Relaxed surfaces of Mg7Nb18O36 (Pm)

Miller indices refer to the conventional cell with roughly a = 5.1 Å, b = 8.8 Å, c = 15.9 Å, beta = 96.1°. A slab's termination, or an adsorbate's site, needn't be the most stable one. Unless it was free, the lattice is the bulk crystal's, which may come from another functional.

A (001) slab (Mg7Nb18O36), relaxed in r2SCAN with the first 21 atoms held:
61
Lattice="5.0705 0 0 0 8.8135 0 0 0 29.1793" pbc="T T F"
O 4.183 1.471 12.534
O 4.186 4.407 12.53
O 4.183 7.343 12.534
O 1.457 0 12.67
O 1.455 2.939 12.671
O 1.455 5.875 12.671
Nb 3.227 0 13.823
Nb 3.227 2.939 13.82
Nb 3.227 5.875 13.82
Nb 0.692 1.47 13.982
Nb 0.692 4.407 13.982
Nb 0.692 7.343 13.982
O 3.992 1.471 15.132
O 3.99 4.407 15.131
O 3.992 7.342 15.132
O 1.648 0 15.272
O 1.649 2.939 15.27
O 1.649 5.874 15.27
Mg 2.494 1.476 16.549
Mg 2.494 7.337 16.549
Mg 2.495 4.407 16.567
O 3.387 0 7.425
O 3.384 2.94 7.424
O 3.384 5.873 7.424
O 0.902 1.469 7.487
O 0.904 4.407 7.485
O 0.902 7.344 7.487
Nb 4.245 1.47 8.539
Nb 4.252 4.407 8.535
Nb 4.245 7.343 8.539
Nb 1.748 0 8.658
Nb 1.746 2.934 8.656
Nb 1.746 5.88 8.656
O 3.498 0 9.864
O 3.497 2.94 9.862
O 3.497 5.873 9.862
O 0.779 1.47 9.984
O 0.779 4.407 9.982
O 0.779 7.344 9.984
Mg 5.03 0 11.244
Mg 5.031 2.939 11.243
Mg 5.031 5.875 11.243
O 3.34 0 17.793
O 3.32 2.949 17.824
O 3.32 5.865 17.824
O 0.965 1.483 17.94
O 0.965 7.33 17.94
O 0.97 4.407 17.956
Nb 4.266 1.494 19.109
Nb 4.266 7.32 19.109
Nb 1.744 0 19.204
Nb 4.305 4.407 19.172
Nb 1.728 2.934 19.274
Nb 1.728 5.88 19.274
O 3.466 0 20.449
O 3.459 2.919 20.363
O 0.872 4.407 20.429
O 3.459 5.895 20.363
O 0.838 1.411 20.51
O 0.838 7.402 20.51
Mg 5.055 0 21.506

A (001) slab (Mg7Nb18O36), relaxed in r2SCAN with the first 21 atoms held:
61
Lattice="5.0705 0 0 0 8.8135 0 0 0 29.2484" pbc="T T F"
Mg 3.286 0 12.686
Mg 3.298 2.947 12.656
Mg 3.298 5.867 12.656
O 2.45 4.407 13.948
O 2.447 1.471 13.952
O 2.447 7.343 13.952
O 4.792 0 14.089
O 4.79 2.939 14.089
O 4.79 5.875 14.089
Nb 1.491 0 15.242
Nb 1.492 2.939 15.238
Nb 1.492 5.875 15.238
Nb 4.027 1.47 15.4
Nb 4.027 4.407 15.4
Nb 4.027 7.343 15.4
O 2.255 4.407 16.549
O 2.256 1.471 16.55
O 2.256 7.342 16.55
O 4.983 0 16.69
O 4.984 2.939 16.689
O 4.984 5.874 16.689
Mg 5.054 0 7.615
O 1.588 0 8.748
O 4.279 1.376 8.787
O 1.659 2.91 8.79
O 4.262 4.407 8.841
O 1.659 5.903 8.79
O 4.279 7.437 8.787
Nb 2.532 4.407 9.932
Nb 2.509 1.475 9.976
Nb 0.022 2.941 10.049
Nb 0.022 5.873 10.049
Nb 2.509 7.339 9.976
Nb 0.011 0 10.218
O 1.786 0 11.314
O 1.762 2.948 11.269
O 1.762 5.866 11.269
O 4.116 1.493 11.42
O 4.127 4.407 11.375
O 4.116 7.321 11.42
Mg 0.756 1.468 17.973
Mg 0.765 4.407 17.976
Mg 0.756 7.345 17.973
O 1.584 0 19.23
O 1.573 2.952 19.244
O 1.573 5.861 19.244
O 4.278 1.46 19.35
O 4.333 4.407 19.372
O 4.278 7.353 19.35
Nb 2.517 1.492 20.564
Nb 2.61 4.407 20.568
Nb 2.517 7.321 20.564
Nb 0.004 0 20.675
Nb 5.025 2.88 20.691
Nb 5.025 5.933 20.691
O 1.715 0 21.739
O 1.69 2.99 21.732
O 1.69 5.824 21.732
O 4.161 1.459 21.799
O 4.229 4.407 21.802
O 4.161 7.355 21.799
